Relaxed point defects in BiSb3Se6 (Pmc21)

Each is one defect in a periodic cell, named by the atoms that it adds and removes. Nearby atoms may have rearranged, and its site needn't be the most stable one. Unless it was free, the lattice is the bulk crystal's, which may come from another functional.

One interstitial H atom (Bi6HSb18Se36, charge +1), loosely relaxed in r2SCAN+rVV10:
61
Lattice="0 11.5671 0 0 0 11.9614 12.0862 0 0" pbc="T T T"
Bi 0.026 0.966 0.232
Bi 4.056 0.967 0.221
Bi 8.085 0.956 0.228
Se 8.054 7.153 0.638
Se 0.002 7.147 0.655
Se 4.021 7.145 0.653
Se 2.051 2.335 1.526
Se 6.08 2.347 1.518
Se 10.101 2.349 1.523
Sb 2.028 9.148 1.781
Sb 6.064 9.129 1.767
Sb 10.084 9.132 1.773
Se 4.042 10.905 2.555
Se 8.061 10.903 2.55
Se 12.08 10.905 2.562
Se 2.026 5.099 3.428
Se 6.049 5.186 3.489
Se 10.091 5.196 3.499
Sb 4.092 3.323 4.189
Sb 12.056 3.33 4.2
Sb 8.075 3.487 4.175
Se 8.101 7.987 4.449
Se 0.077 8.002 4.535
Se 4.049 7.981 4.482
Se 2.007 1.414 5.307
Se 6.037 1.396 5.312
Se 10.059 1.42 5.32
Sb 2.064 6.441 5.647
Sb 6.058 6.744 5.74
Sb 10.133 6.746 5.754
Bi 8.024 10.549 6.114
Bi 4.085 10.709 6.063
Bi 11.96 10.748 6.101
Se 0.008 4.39 6.586
Se 4.031 4.372 6.58
Se 8.047 4.368 6.625
Se 1.951 9.31 7.456
Se 5.995 9.271 7.472
Se 10.026 9.283 7.486
Sb 2.002 2.443 7.717
Sb 6.069 2.416 7.729
Sb 10.006 2.438 7.734
Se 4.025 0.661 8.446
Se 8.046 0.651 8.455
Se 12.064 0.688 8.465
H 2.094 10.315 8.553
Se 2.008 6.405 9.416
Se 6.036 6.414 9.422
Se 10.07 6.416 9.426
Sb 4.042 8.153 10.228
Sb 8.049 8.198 10.216
Sb 12.057 8.159 10.231
Se 3.996 3.541 10.406
Se 12.045 3.543 10.409
Se 8.024 3.554 10.411
Se 6.047 10.163 11.329
Se 10.075 10.163 11.333
Se 2.018 10.193 11.356
Sb 1.987 4.862 11.63
Sb 6.016 4.857 11.654
Sb 10.046 4.858 11.656

One interstitial H atom (Bi6HSb18Se36, charge -1), loosely relaxed in r2SCAN+rVV10:
61
Lattice="0 11.5671 0 0 0 11.9614 12.0862 0 0" pbc="T T T"
Bi 4.131 1.007 0.067
Bi 8.085 0.885 0.247
Bi 12.041 0.852 0.202
Sb 1.515 4.595 0.457
Se 4.047 7.247 0.616
Se 8.07 7.209 0.61
Se 12.067 7.238 0.56
Se 6.058 2.344 1.526
Se 10.098 2.346 1.506
H 0.087 4.366 1.467
Se 2.092 2.162 1.563
Sb 2.06 9.144 1.69
Sb 5.989 9.115 1.698
Sb 10.035 9.148 1.728
Se 0 10.907 2.534
Se 4.036 10.925 2.487
Se 8.06 10.918 2.563
Se 6.069 5.18 3.507
Se 10.089 5.198 3.491
Se 2.096 5.197 3.571
Sb 4.098 3.398 4.242
Sb 8.095 3.41 4.233
Sb 0.054 3.466 4.203
Se 8.099 8.009 4.449
Se 0.059 7.998 4.455
Se 4.077 7.999 4.45
Se 2.003 1.441 5.306
Se 6.066 1.433 5.33
Se 10.071 1.446 5.322
Sb 6.085 6.739 5.738
Sb 10.097 6.709 5.737
Sb 2.049 6.84 5.856
Bi 4.037 10.672 6.022
Bi 12.034 10.644 6.081
Bi 8.039 10.644 6.15
Se 0.011 4.426 6.624
Se 8.067 4.416 6.633
Se 4.04 4.389 6.658
Se 1.999 9.33 7.399
Se 5.987 9.289 7.445
Se 10.045 9.272 7.464
Sb 1.966 2.428 7.718
Sb 10.008 2.415 7.739
Sb 5.937 2.453 7.778
Se 3.997 0.638 8.414
Se 12.066 0.656 8.44
Se 8.048 0.653 8.488
Se 2.052 6.371 9.409
Se 6.026 6.394 9.414
Se 10.072 6.385 9.415
Sb 0.094 8.091 10.073
Sb 3.956 8.118 10.118
Sb 8.022 8.153 10.16
Se 4.133 3.452 10.361
Se 8.037 3.523 10.391
Se 12.061 3.584 10.47
Se 2.015 10.211 11.269
Se 6.087 10.214 11.297
Se 10.065 10.243 11.318
Sb 5.982 4.711 11.635
Sb 10.007 4.783 11.649
